Relaxed structures from a DFT study of the gas-phase reaction WF6 + Si(OH)(OSiH3)3 → W(OSi(OSiH3)3)F5 + HF; second reactant: a molecular model of a lone silanol, surface modeled: silica

They can include metastable forms and fragments. Learned potentials proposed many of the starting structures.

The products' complex (6 F, 10 H, 4 O, 4 Si and 1 W atoms, singlet), relaxed in ωB97X-D3(BJ):
25
pbc="F F F"
W 0.262 -1.587 1.984
F -1.226 -2.653 1.817
F -0.756 -0.202 2.662
F 0.456 -2.165 3.735
F 1.817 -0.551 2.261
F 1.341 -2.974 1.434
F 2.4 1.045 0.241
O 0.096 -0.919 0.314
H 2.391 0.55 1.041
Si -0.428 0.081 -0.935
O 0.669 0.04 -2.09
Si 2.214 -0.408 -2.464
H 2.725 -1.338 -1.428
H 2.161 -1.103 -3.772
H 3.068 0.795 -2.568
O -1.816 -0.553 -1.439
Si -3.368 -0.554 -0.87
H -3.343 -0.572 0.615
H -4.07 0.663 -1.344
H -4.038 -1.768 -1.388
O -0.681 1.522 -0.289
Si -0.079 2.866 0.457
H 0.943 3.507 -0.401
H 0.488 2.493 1.773
H -1.225 3.786 0.653
